Relaxed structures from a DFT study of these cases:
- (1,3-cyclohexadiene)(p-cymene)ruthenium adsorbed on amorphous HfO2 with 6.7 OH per nm²
- the reaction O-H* + Ru(cymene)(chd) → O-Ru(cymene)(chd·H)* (Ru(cymene)(chd) = (1,3-cyclohexadiene)(p-cymene)ruthenium) on amorphous HfO2 with 6.7 OH per nm²
- the reaction O-H* + Ru(cymene)(chd) → O-Ru(chd)(cymene·H)* (Ru(cymene)(chd) = (1,3-cyclohexadiene)(p-cymene)ruthenium) on amorphous HfO2 with 6.7 OH per nm²
- the reaction Ru(cymene)(chd) → Ru(cymene)* + chd (Ru(cymene)(chd) = (1,3-cyclohexadiene)(p-cymene)ruthenium) on amorphous HfO2 with 6.7 OH per nm²

They can include metastable forms and reference structures, such as a clean host or a free molecule. Learned potentials proposed many of the starting structures, and made any amorphous part.

A slab (C16H36Hf28O63Ru), relaxed in r2SCAN+rVV10 with the first 49 atoms held:
144
Lattice="11.0452 0 0 -0.3012 10.8186 0 0 0 35" pbc="T T F"
H 3.936 6.808 6
O 4.146 7.474 6.655
H 0.503 1.544 7.021
H 2.618 3.776 7.006
O 1.034 0.885 7.479
O 1.971 3.436 7.627
H 6.892 8.544 7.691
O 1.544 9.102 7.87
O 9.528 8.735 8.066
Hf 3.057 7.979 8.209
H 4.377 10.627 8.22
O 2.018 6.307 8.3
O 4.565 9.685 8.312
O 6.901 8.256 8.61
Hf -0.088 9.996 8.558
O 10.165 4.413 8.75
Hf 2.333 1.742 8.914
O 4.261 1.958 8.916
Hf 1.026 4.792 8.981
H 6.879 6.044 8.958
O 9.872 0.572 9.287
O 6.962 5.309 9.578
O 7.57 2.533 9.751
Hf 8.725 8.243 9.782
O 1.72 0.124 9.932
Hf 5.617 9.168 10.042
O 1.548 3.061 10.13
Hf 8.717 4.309 10.109
O 3.958 7.954 10.117
Hf 5.618 2.347 10.356
O 9.403 6.454 10.39
O 10.53 9.066 10.431
O 5.564 0.263 10.567
Hf 8.797 1.012 10.78
O 7.66 9.826 10.836
O 0.983 5.385 10.872
O 5.046 4.194 10.951
O 6.887 7.56 10.973
O 9.74 2.813 11.216
Hf 6.206 5.764 11.69
O 1.466 8.172 11.661
Hf 0.732 10.249 11.7
Hf -0.152 6.857 11.828
Hf 0.517 3.438 11.92
O 7.726 4.499 11.956
O 4.279 2.08 12.061
O 6.846 1.814 12.203
Hf 3.387 7.977 12.179
O 5.192 9.052 12.168
O 9.965 0.165 12.257
O 0.986 1.482 12.345
O 4.174 6.113 12.327
O 2.798 10.178 12.545
Hf 5.153 0.3 12.634
O 10.3 5.038 12.599
Hf 7.38 8.694 12.747
Hf 4.026 4.003 12.768
O 9.405 8.091 12.788
O 2.087 3.882 13.16
O 6.735 6.883 13.469
O 6.69 10.457 13.491
Hf 7.483 3.126 13.608
O 5.775 4.241 13.606
O 0.455 9.906 13.728
O 0.391 6.875 13.918
Hf 10.791 1.064 13.991
O -0.072 3.155 14.236
O 3.02 8.116 14.241
O 8.859 1.72 14.252
O 4.423 0.163 14.526
Hf 10.228 5.15 14.586
Hf 10.16 8.586 14.743
O 8.285 4.697 14.796
O 7.943 8.758 14.839
Hf 2.251 10.088 14.761
H 5.804 4.864 14.911
O 3.215 5.209 15.012
Hf 7.913 0.125 15.143
O 1.563 1.225 15.088
O 6.565 1.861 15.096
Hf 1.867 3.334 15.156
O 3.892 2.852 15.28
Hf 7.427 6.688 15.382
Hf 1.939 6.805 15.375
O 9.631 10.512 15.381
O 9.467 6.835 15.626
O 0.763 5.057 15.813
O 5.892 5.307 15.831
O 0.991 8.623 15.862
Hf 4.926 1.334 16.086
H 8.684 2.33 16.733
O 3.12 10.678 16.711
O 6.224 10.67 16.687
Hf 4.208 4.691 16.804
O 6.656 7.625 16.972
H 6.124 9.739 16.966
O 2.374 3.616 17.237
O 2.975 6.478 17.165
H -0.048 10.65 17.337
H 2.544 10.683 17.482
O 5.066 2.83 17.596
H 10.37 3.981 17.571
H 1.689 4.178 17.621
H 6.085 7.111 17.565
H 8.897 9.298 17.708
C 8.699 2.649 17.772
H 3.183 6.95 17.975
H 1.605 1.763 18.137
H 5.8 2.875 18.222
C 9.606 3.64 18.27
C 0.191 0.141 18.373
O 4.944 5.564 18.476
H 7.229 1.219 18.575
H 8.484 5.447 18.626
C 0.962 1.232 18.83
C 7.863 2.076 18.78
H 9.728 8.237 18.834
C 9.174 9.177 18.756
H 5.634 5.173 19.018
C 9.082 4.721 19.198
C 10.008 10.324 19.237
Ru 9.895 1.722 19.259
H 8.255 9.073 19.333
H 9.923 5.287 19.611
H 1.832 3.532 19.779
H 3.598 1.822 19.92
C 8.109 2.597 20.097
C 0.893 1.695 20.183
C 8.251 4.089 20.321
H 7.258 4.563 20.395
C 1.796 2.827 20.615
C 9.911 10.801 20.57
C 3.22 2.302 20.825
H 7.643 2.055 20.919
C -0.008 1.042 21.045
H 3.897 3.122 21.077
H 9.175 10.364 21.235
H 8.724 4.255 21.292
H 3.244 1.572 21.639
H 0.263 3.902 21.71
C 1.296 3.575 21.844
H 1.918 4.453 22.025
H 10.909 1.391 22.061
H 1.346 2.952 22.74

A slab (C16H36Hf28O63Ru), relaxed in r2SCAN+rVV10 with the first 49 atoms held:
144
Lattice="11.0452 0 0 -0.3012 10.8186 0 0 0 35" pbc="T T F"
H 3.936 6.808 6
O 4.146 7.474 6.655
H 0.503 1.544 7.021
H 2.618 3.776 7.006
O 1.034 0.885 7.479
O 1.971 3.436 7.627
H 6.892 8.544 7.691
O 1.544 9.102 7.87
O 9.528 8.735 8.066
Hf 3.057 7.979 8.209
H 4.377 10.627 8.22
O 2.018 6.307 8.3
O 4.565 9.685 8.312
O 6.901 8.256 8.61
Hf -0.088 9.996 8.558
O 10.165 4.413 8.75
Hf 2.333 1.742 8.914
O 4.261 1.958 8.916
Hf 1.026 4.792 8.981
H 6.879 6.044 8.958
O 9.872 0.572 9.287
O 6.962 5.309 9.578
O 7.57 2.533 9.751
Hf 8.725 8.243 9.782
O 1.72 0.124 9.932
Hf 5.617 9.168 10.042
O 1.548 3.061 10.13
Hf 8.717 4.309 10.109
O 3.958 7.954 10.117
Hf 5.618 2.347 10.356
O 9.403 6.454 10.39
O 10.53 9.066 10.431
O 5.564 0.263 10.567
Hf 8.797 1.012 10.78
O 7.66 9.826 10.836
O 0.983 5.385 10.872
O 5.046 4.194 10.951
O 6.887 7.56 10.973
O 9.74 2.813 11.216
Hf 6.206 5.764 11.69
O 1.466 8.172 11.661
Hf 0.732 10.249 11.7
Hf -0.152 6.857 11.828
Hf 0.517 3.438 11.92
O 7.726 4.499 11.956
O 4.279 2.08 12.061
O 6.846 1.814 12.203
Hf 3.387 7.977 12.179
O 5.192 9.052 12.168
O 9.955 0.168 12.265
O 0.983 1.478 12.344
O 4.176 6.114 12.331
O 2.794 10.173 12.542
Hf 5.16 0.303 12.632
O 10.298 5.039 12.598
Hf 7.382 8.696 12.748
Hf 4.029 4.002 12.773
O 9.403 8.093 12.791
O 2.089 3.883 13.156
O 6.734 6.887 13.47
O 6.691 10.458 13.496
Hf 7.483 3.126 13.608
O 5.78 4.248 13.607
O 0.448 9.905 13.729
O 0.387 6.875 13.918
Hf 10.789 1.063 13.993
O -0.07 3.154 14.22
O 3.016 8.113 14.241
O 8.86 1.727 14.272
O 4.415 0.17 14.512
Hf 10.226 5.15 14.584
Hf 10.156 8.591 14.749
O 8.281 4.699 14.801
O 7.942 8.763 14.844
Hf 2.252 10.077 14.751
H 5.805 4.862 14.92
O 3.212 5.215 15.01
Hf 7.912 0.132 15.15
O 1.564 1.224 15.089
O 6.552 1.862 15.081
Hf 1.862 3.328 15.151
O 3.896 2.861 15.263
Hf 7.426 6.689 15.379
Hf 1.929 6.8 15.375
O 9.632 10.518 15.398
O 9.463 6.835 15.62
O 0.758 5.05 15.809
O 5.891 5.302 15.843
O 0.987 8.621 15.863
Hf 4.92 1.329 16.073
O 3.153 10.622 16.686
O 6.225 10.698 16.702
Hf 4.19 4.688 16.796
H 10.188 2.975 16.928
O 6.668 7.615 16.985
H 6.115 9.775 16.997
O 2.379 3.584 17.22
O 2.956 6.47 17.169
H 7.712 3.54 17.254
H 0.43 0.084 17.422
H 8.038 1.831 17.465
H 2.621 10.565 17.486
O 5.008 2.804 17.6
H 6.081 7.102 17.563
H 1.678 4.048 17.692
C 8.228 2.819 17.902
C 9.72 3.057 17.911
H 9.036 9.908 17.852
H 3.155 6.927 17.99
H 2.226 1.619 18.207
H 10.76 8.172 18.21
H 5.613 2.846 18.347
H 9.137 7.497 18.431
C 0.529 0.3 18.482
O 4.908 5.545 18.485
H 0.048 4.697 18.556
C 10.312 3.991 18.825
C 9.865 8.202 18.837
C 1.564 1.154 18.926
C 9.268 9.612 18.883
H 5.607 5.168 19.023
H 7.235 8.99 19.183
C 7.687 2.84 19.337
C 10.306 10.59 19.381
H 7.062 1.961 19.534
H 7.049 3.727 19.501
Ru 10.636 1.998 19.55
C 7.97 9.624 19.681
H 10.141 7.874 19.845
H 7.568 10.636 19.765
H 3.043 3.144 19.924
C 9.844 3.877 20.163
C 1.647 1.558 20.286
C 8.832 2.873 20.332
C 10.733 0.143 20.749
C 2.731 2.489 20.738
H 8.118 9.227 20.689
H 10.28 4.452 20.972
H 3.61 1.925 21.067
C 0.717 0.999 21.203
H 8.558 2.63 21.356
H 9.685 10.627 21.458
H 2.398 3.103 21.576
H 0.75 1.291 22.247

A slab (C16H36Hf28O63Ru), relaxed in r2SCAN+rVV10 with the first 49 atoms held:
144
Lattice="11.0452 0 0 -0.3012 10.8186 0 0 0 35" pbc="T T F"
H 3.936 6.808 6
O 4.146 7.474 6.655
H 0.503 1.544 7.021
H 2.618 3.776 7.006
O 1.034 0.885 7.479
O 1.971 3.436 7.627
H 6.892 8.544 7.691
O 1.544 9.102 7.87
O 9.528 8.735 8.066
Hf 3.057 7.979 8.209
H 4.377 10.627 8.22
O 2.018 6.307 8.3
O 4.565 9.685 8.312
O 6.901 8.256 8.61
Hf -0.088 9.996 8.558
O 10.165 4.413 8.75
Hf 2.333 1.742 8.914
O 4.261 1.958 8.916
Hf 1.026 4.792 8.981
H 6.879 6.044 8.958
O 9.872 0.572 9.287
O 6.962 5.309 9.578
O 7.57 2.533 9.751
Hf 8.725 8.243 9.782
O 1.72 0.124 9.932
Hf 5.617 9.168 10.042
O 1.548 3.061 10.13
Hf 8.717 4.309 10.109
O 3.958 7.954 10.117
Hf 5.618 2.347 10.356
O 9.403 6.454 10.39
O 10.53 9.066 10.431
O 5.564 0.263 10.567
Hf 8.797 1.012 10.78
O 7.66 9.826 10.836
O 0.983 5.385 10.872
O 5.046 4.194 10.951
O 6.887 7.56 10.973
O 9.74 2.813 11.216
Hf 6.206 5.764 11.69
O 1.466 8.172 11.661
Hf 0.732 10.249 11.7
Hf -0.152 6.857 11.828
Hf 0.517 3.438 11.92
O 7.726 4.499 11.956
O 4.279 2.08 12.061
O 6.846 1.814 12.203
Hf 3.387 7.977 12.179
O 5.192 9.052 12.168
O 9.957 0.163 12.261
O 0.98 1.478 12.341
O 4.175 6.113 12.331
O 2.8 10.175 12.542
Hf 5.146 0.299 12.634
O 10.303 5.038 12.601
Hf 7.381 8.705 12.742
Hf 4.024 4.005 12.766
O 9.405 8.092 12.783
O 2.088 3.867 13.165
O 6.731 6.887 13.461
O 6.686 10.465 13.494
Hf 7.484 3.121 13.611
O 5.771 4.228 13.611
O 0.457 9.905 13.726
O 0.393 6.872 13.919
Hf 10.787 1.064 13.99
O -0.074 3.155 14.238
O 3.016 8.115 14.244
O 8.858 1.721 14.27
O 4.412 0.183 14.524
Hf 10.226 5.151 14.588
Hf 10.161 8.59 14.739
O 8.276 4.709 14.773
O 7.941 8.762 14.828
Hf 2.248 10.089 14.762
H 5.809 4.852 14.918
O 3.212 5.201 15.017
O 1.562 1.226 15.081
O 6.582 1.868 15.136
Hf 7.905 0.12 15.154
Hf 1.865 3.332 15.17
O 3.898 2.854 15.317
Hf 7.412 6.699 15.36
Hf 1.936 6.8 15.381
O 9.632 10.507 15.378
O 9.454 6.845 15.61
O 0.757 5.054 15.82
O 5.896 5.299 15.835
O 0.987 8.618 15.868
Hf 4.928 1.321 16.104
O 6.156 10.609 16.636
O 3.1 10.681 16.713
Hf 4.205 4.672 16.807
H 10.473 1.757 16.926
O 6.558 7.689 16.895
H 6.06 9.665 16.879
H 8.157 3.351 17.188
O 2.97 6.459 17.174
O 2.37 3.591 17.255
H 5.97 7.179 17.476
H 2.491 10.738 17.454
O 5.11 2.818 17.613
H 8.13 1.303 17.705
H 1.689 4.146 17.658
C 8.856 3.862 17.839
H 7.74 5.72 17.787
H 8.885 10.691 17.815
C 10.249 1.745 18.004
H 3.184 6.928 17.984
C 8.654 5.238 18.122
C 9.009 0.88 18.197
H 0.516 0.084 18.317
H 5.736 2.898 18.339
C 9.994 3.193 18.373
H 9.996 8.012 18.371
H 1.326 1.652 18.489
O 4.976 5.556 18.453
C 0.403 1.105 18.693
C 9.562 5.998 18.893
H 8.338 7.762 18.916
H 5.707 5.193 18.963
C 9.374 7.468 19.091
C 10.881 3.928 19.199
H 8.753 0.803 19.255
C 10.646 5.299 19.486
H 0.674 3.427 19.665
H 0.255 1.052 19.775
Ru 8.827 4.186 20.044
H 0.283 5.831 20.14
H 9.674 7.778 20.093
H 6.674 1.574 20.369
H 5.278 3.435 20.421
H 6.435 5.602 20.769
C 6.941 4.672 21.026
C 6.028 3.471 21.217
H 8.996 1.646 21.307
C 6.859 2.183 21.26
C 8.337 2.512 21.327
C 8.058 4.819 21.913
H 6.569 1.56 22.117
H 5.459 3.593 22.148
C 8.808 3.624 22.098
H 8.369 5.762 22.349
H 9.726 3.609 22.675

A slab (C16H36Hf28O63Ru), relaxed in r2SCAN+rVV10 with the first 49 atoms held:
144
Lattice="11.0452 0 0 -0.3012 10.8186 0 0 0 35" pbc="T T F"
H 3.936 6.808 6
O 4.146 7.474 6.655
H 0.503 1.544 7.021
H 2.618 3.776 7.006
O 1.034 0.885 7.479
O 1.971 3.436 7.627
H 6.892 8.544 7.691
O 1.544 9.102 7.87
O 9.528 8.735 8.066
Hf 3.057 7.979 8.209
H 4.377 10.627 8.22
O 2.018 6.307 8.3
O 4.565 9.685 8.312
O 6.901 8.256 8.61
Hf -0.088 9.996 8.558
O 10.165 4.413 8.75
Hf 2.333 1.742 8.914
O 4.261 1.958 8.916
Hf 1.026 4.792 8.981
H 6.879 6.044 8.958
O 9.872 0.572 9.287
O 6.962 5.309 9.578
O 7.57 2.533 9.751
Hf 8.725 8.243 9.782
O 1.72 0.124 9.932
Hf 5.617 9.168 10.042
O 1.548 3.061 10.13
Hf 8.717 4.309 10.109
O 3.958 7.954 10.117
Hf 5.618 2.347 10.356
O 9.403 6.454 10.39
O 10.53 9.066 10.431
O 5.564 0.263 10.567
Hf 8.797 1.012 10.78
O 7.66 9.826 10.836
O 0.983 5.385 10.872
O 5.046 4.194 10.951
O 6.887 7.56 10.973
O 9.74 2.813 11.216
Hf 6.206 5.764 11.69
O 1.466 8.172 11.661
Hf 0.732 10.249 11.7
Hf -0.152 6.857 11.828
Hf 0.517 3.438 11.92
O 7.726 4.499 11.956
O 4.279 2.08 12.061
O 6.846 1.814 12.203
Hf 3.387 7.977 12.179
O 5.192 9.052 12.168
O 9.956 0.166 12.264
O 0.981 1.478 12.342
O 4.173 6.112 12.331
O 2.793 10.178 12.546
Hf 5.156 0.302 12.631
O 10.294 5.037 12.591
Hf 7.38 8.692 12.748
Hf 4.029 4.002 12.781
O 9.401 8.091 12.792
O 2.086 3.882 13.158
O 6.729 6.883 13.472
O 6.692 10.458 13.489
Hf 7.481 3.126 13.609
O 5.781 4.248 13.615
O 0.448 9.903 13.728
O 0.386 6.878 13.909
Hf 10.788 1.061 13.99
O -0.074 3.152 14.227
O 3.023 8.116 14.238
O 8.86 1.724 14.272
O 4.431 0.155 14.519
Hf 10.231 5.151 14.572
O 8.284 4.696 14.813
Hf 10.158 8.592 14.75
O 7.935 8.757 14.846
Hf 2.254 10.083 14.754
H 5.793 4.862 14.95
O 3.217 5.206 15.015
Hf 7.907 0.127 15.143
O 1.565 1.217 15.08
O 6.564 1.867 15.093
Hf 1.86 3.323 15.16
O 3.898 2.857 15.256
Hf 7.425 6.682 15.384
Hf 1.937 6.799 15.361
O 9.627 10.517 15.396
O 9.466 6.832 15.619
O 0.767 5.059 15.786
O 5.88 5.303 15.867
O 0.987 8.615 15.859
Hf 4.92 1.336 16.074
O 3.151 10.649 16.691
O 6.245 10.722 16.72
Hf 4.169 4.681 16.817
O 6.728 7.583 17.028
H 6.144 9.809 17.041
O 2.353 3.56 17.229
O 2.943 6.477 17.16
H 9.305 4.669 17.301
H 9.387 2.207 17.478
H 2.569 10.681 17.456
H 0.843 0.299 17.591
O 4.999 2.799 17.6
H 6.132 7.084 17.607
H 1.665 4.044 17.705
H 9.134 10.779 17.821
C 9.957 4.217 18.04
H 3.162 6.916 17.985
H 0.366 6.912 18.124
C 9.997 2.799 18.152
H 9.674 6.869 18.389
H 5.348 2.766 18.494
O 4.82 5.534 18.528
C 0.933 0.109 18.665
H 6.919 3.937 18.833
C 10.632 6.547 18.8
H 0.711 9.847 18.811
C 10.687 5.056 18.929
C 9.186 10.78 18.912
H 1.844 0.591 19.035
H 5.452 5.14 19.135
C 10.711 2.171 19.197
H 9.2 9.734 19.225
H 8.588 0.434 19.31
C 10.75 0.674 19.385
H 6.574 1.643 19.724
C 7.233 3.681 19.844
H 10.778 7.023 19.772
C 0.426 4.424 19.934
C 0.396 3.019 20.089
Ru 9.345 3.699 20.067
H 7.52 5.828 20.415
H 10.862 0.5 20.462
C 6.579 2.457 20.459
H 0.984 5.031 20.637
H 5.526 2.661 20.713
C 7.636 4.781 20.68
H 0.925 2.566 20.921
H 7.725 1.001 21.594
C 7.357 2.024 21.71
C 8.362 4.369 21.836
C 8.535 2.952 21.942
H 8.828 5.088 22.5
H 6.703 2.016 22.592
H 9.236 2.612 22.701

A slab (C16H36Hf28O63Ru), relaxed in r2SCAN+rVV10 with the first 49 atoms held:
144
Lattice="11.0452 0 0 -0.3012 10.8186 0 0 0 35" pbc="T T F"
H 3.936 6.808 6
O 4.146 7.474 6.655
H 0.503 1.544 7.021
H 2.618 3.776 7.006
O 1.034 0.885 7.479
O 1.971 3.436 7.627
H 6.892 8.544 7.691
O 1.544 9.102 7.87
O 9.528 8.735 8.066
Hf 3.057 7.979 8.209
H 4.377 10.627 8.22
O 2.018 6.307 8.3
O 4.565 9.685 8.312
O 6.901 8.256 8.61
Hf -0.088 9.996 8.558
O 10.165 4.413 8.75
Hf 2.333 1.742 8.914
O 4.261 1.958 8.916
Hf 1.026 4.792 8.981
H 6.879 6.044 8.958
O 9.872 0.572 9.287
O 6.962 5.309 9.578
O 7.57 2.533 9.751
Hf 8.725 8.243 9.782
O 1.72 0.124 9.932
Hf 5.617 9.168 10.042
O 1.548 3.061 10.13
Hf 8.717 4.309 10.109
O 3.958 7.954 10.117
Hf 5.618 2.347 10.356
O 9.403 6.454 10.39
O 10.53 9.066 10.431
O 5.564 0.263 10.567
Hf 8.797 1.012 10.78
O 7.66 9.826 10.836
O 0.983 5.385 10.872
O 5.046 4.194 10.951
O 6.887 7.56 10.973
O 9.74 2.813 11.216
Hf 6.206 5.764 11.69
O 1.466 8.172 11.661
Hf 0.732 10.249 11.7
Hf -0.152 6.857 11.828
Hf 0.517 3.438 11.92
O 7.726 4.499 11.956
O 4.279 2.08 12.061
O 6.846 1.814 12.203
Hf 3.387 7.977 12.179
O 5.192 9.052 12.168
O 9.96 0.167 12.26
O 0.984 1.48 12.344
O 4.174 6.113 12.329
O 2.797 10.176 12.545
Hf 5.154 0.301 12.635
O 10.297 5.039 12.595
Hf 7.379 8.694 12.748
Hf 4.026 4.003 12.768
O 9.405 8.09 12.789
O 2.087 3.88 13.161
O 6.735 6.883 13.469
O 6.689 10.457 13.493
Hf 7.482 3.126 13.608
O 5.774 4.241 13.606
O 0.454 9.905 13.727
O 0.392 6.872 13.917
Hf 10.789 1.066 13.991
O -0.072 3.156 14.228
O 3.017 8.113 14.243
O 8.858 1.725 14.267
O 4.422 0.159 14.525
Hf 10.226 5.151 14.58
Hf 10.159 8.586 14.742
O 8.284 4.698 14.796
O 7.941 8.759 14.842
Hf 2.25 10.083 14.759
H 5.8 4.867 14.91
O 3.209 5.208 15.016
Hf 7.912 0.127 15.145
O 1.56 1.225 15.089
O 6.557 1.861 15.086
Hf 1.864 3.331 15.158
O 3.889 2.852 15.281
Hf 7.426 6.69 15.384
Hf 1.935 6.802 15.378
O 9.63 10.512 15.376
O 9.467 6.835 15.622
O 0.753 5.05 15.82
O 5.888 5.31 15.831
O 0.989 8.623 15.862
Hf 4.924 1.333 16.085
O 3.123 10.67 16.71
O 6.234 10.699 16.705
Hf 4.208 4.689 16.805
H 8.182 2.252 16.996
O 6.659 7.62 16.978
H 6.132 9.775 17.002
O 2.378 3.605 17.241
O 2.969 6.475 17.167
H 10.052 3.969 17.337
H -0.107 10.749 17.294
H 2.557 10.652 17.488
O 5.087 2.831 17.587
H 1.691 4.159 17.633
H 6.088 7.105 17.57
H 8.837 9.452 17.598
C 8.421 2.636 17.983
H 3.173 6.938 17.983
H 1.724 1.695 18.18
H 5.845 2.868 18.184
C 9.441 3.613 18.161
C 0.14 0.221 18.336
O 4.932 5.562 18.481
C 9.011 9.354 18.669
C 1.019 1.205 18.843
H 9.457 8.367 18.83
H 5.602 5.16 19.039
H 7.202 1.283 19.133
C 7.822 2.177 19.209
H 8.042 9.364 19.17
C 9.914 10.434 19.177
Ru 9.952 1.854 19.252
C 9.645 3.984 19.527
H 10.523 4.596 19.731
H 3.628 1.787 19.838
H 1.878 3.512 19.86
H 6.394 3.541 20.138
H 7.985 5.246 20.057
C 0.913 1.665 20.18
C 7.416 3.153 20.298
C 8.432 4.298 20.388
C 10.143 0.046 20.529
C 1.852 2.755 20.652
C 3.273 2.196 20.786
C 10.992 1.051 21.035
H 3.965 2.986 21.088
H 7.365 2.61 21.246
H 9.073 10.448 21.171
H 8.743 4.454 21.424
H 3.306 1.405 21.54
C 1.411 3.432 21.944
H 0.379 3.779 21.88
H 10.878 1.381 22.058
H 2.052 4.291 22.15
H 1.494 2.752 22.796

A slab (C16H36Hf28O63Ru), relaxed in r2SCAN+rVV10 with the first 49 atoms held:
144
Lattice="11.0452 0 0 -0.3012 10.8186 0 0 0 35" pbc="T T F"
H 3.936 6.808 6
O 4.146 7.474 6.655
H 0.503 1.544 7.021
H 2.618 3.776 7.006
O 1.034 0.885 7.479
O 1.971 3.436 7.627
H 6.892 8.544 7.691
O 1.544 9.102 7.87
O 9.528 8.735 8.066
Hf 3.057 7.979 8.209
H 4.377 10.627 8.22
O 2.018 6.307 8.3
O 4.565 9.685 8.312
O 6.901 8.256 8.61
Hf -0.088 9.996 8.558
O 10.165 4.413 8.75
Hf 2.333 1.742 8.914
O 4.261 1.958 8.916
Hf 1.026 4.792 8.981
H 6.879 6.044 8.958
O 9.872 0.572 9.287
O 6.962 5.309 9.578
O 7.57 2.533 9.751
Hf 8.725 8.243 9.782
O 1.72 0.124 9.932
Hf 5.617 9.168 10.042
O 1.548 3.061 10.13
Hf 8.717 4.309 10.109
O 3.958 7.954 10.117
Hf 5.618 2.347 10.356
O 9.403 6.454 10.39
O 10.53 9.066 10.431
O 5.564 0.263 10.567
Hf 8.797 1.012 10.78
O 7.66 9.826 10.836
O 0.983 5.385 10.872
O 5.046 4.194 10.951
O 6.887 7.56 10.973
O 9.74 2.813 11.216
Hf 6.206 5.764 11.69
O 1.466 8.172 11.661
Hf 0.732 10.249 11.7
Hf -0.152 6.857 11.828
Hf 0.517 3.438 11.92
O 7.726 4.499 11.956
O 4.279 2.08 12.061
O 6.846 1.814 12.203
Hf 3.387 7.977 12.179
O 5.192 9.052 12.168
O 9.962 0.164 12.26
O 0.983 1.478 12.339
O 4.173 6.113 12.33
O 2.8 10.18 12.549
Hf 5.148 0.299 12.634
O 10.294 5.038 12.593
Hf 7.377 8.697 12.745
Hf 4.026 4.004 12.769
O 9.403 8.096 12.782
O 2.088 3.877 13.165
O 6.728 6.882 13.464
O 6.686 10.462 13.489
Hf 7.482 3.123 13.608
O 5.774 4.238 13.611
O 0.455 9.905 13.727
O 0.396 6.872 13.91
Hf 10.792 1.063 13.989
O -0.07 3.152 14.223
O 3.017 8.114 14.241
O 8.86 1.72 14.258
O 4.433 0.154 14.535
Hf 10.229 5.149 14.577
Hf 10.155 8.594 14.735
O 8.285 4.685 14.815
O 7.93 8.759 14.835
Hf 2.25 10.087 14.762
H 5.795 4.853 14.932
O 3.21 5.205 15.024
Hf 7.91 0.128 15.14
O 1.571 1.223 15.075
O 6.569 1.87 15.106
Hf 1.863 3.332 15.169
O 3.896 2.858 15.295
Hf 7.422 6.678 15.369
Hf 1.932 6.799 15.374
O 9.625 10.508 15.381
O 9.458 6.838 15.579
O 0.753 5.053 15.808
O 5.886 5.297 15.849
O 0.988 8.62 15.86
Hf 4.925 1.337 16.089
H 10.043 2.476 16.715
O 3.116 10.681 16.714
O 6.248 10.704 16.718
Hf 4.189 4.687 16.823
O 6.717 7.593 17.003
H 6.145 9.783 17.017
O 2.972 6.484 17.165
O 2.359 3.604 17.25
H 2.517 10.746 17.463
H 10.031 0.974 17.648
O 5.024 2.811 17.618
H 7.755 3.003 17.591
H 6.128 7.09 17.588
C 10.298 2.032 17.686
H 1.683 4.155 17.67
H 0.335 2.095 17.818
H 8.307 5.115 17.913
H 3.154 6.938 17.991
H 9.1 7.433 18.191
H 5.591 2.845 18.391
C 9.275 5.286 18.373
H 0.917 8.608 18.369
O 4.934 5.558 18.491
C 9.729 6.623 18.54
H 7.735 1.584 18.64
C 8.04 2.632 18.581
C 9.542 2.76 18.799
C 10 4.195 18.902
H 5.63 5.229 19.065
C -0.084 6.907 19.182
H 7.499 3.204 19.343
C 0.41 8.317 19.296
H 10.623 9.008 19.441
C 0.182 4.492 19.579
C 0.673 5.816 19.684
H 9.795 2.283 19.753
H 0.735 3.682 20.044
H 1.101 8.427 20.132
H 1.606 6 20.206
Ru 9.629 5.662 20.519
H 7.091 6.898 20.587
H 6.304 4.58 20.976
C 7.668 6.225 21.221
C 6.89 5.046 21.777
H 7.789 3.068 21.872
C 8.69 6.835 22.022
H 8.856 7.905 22.084
C 9.274 4.533 22.336
C 7.848 4.024 22.401
H 6.154 5.396 22.512
H 10.029 3.805 22.629
C 9.571 5.9 22.639
H 10.447 6.22 23.192
H 7.568 3.812 23.442
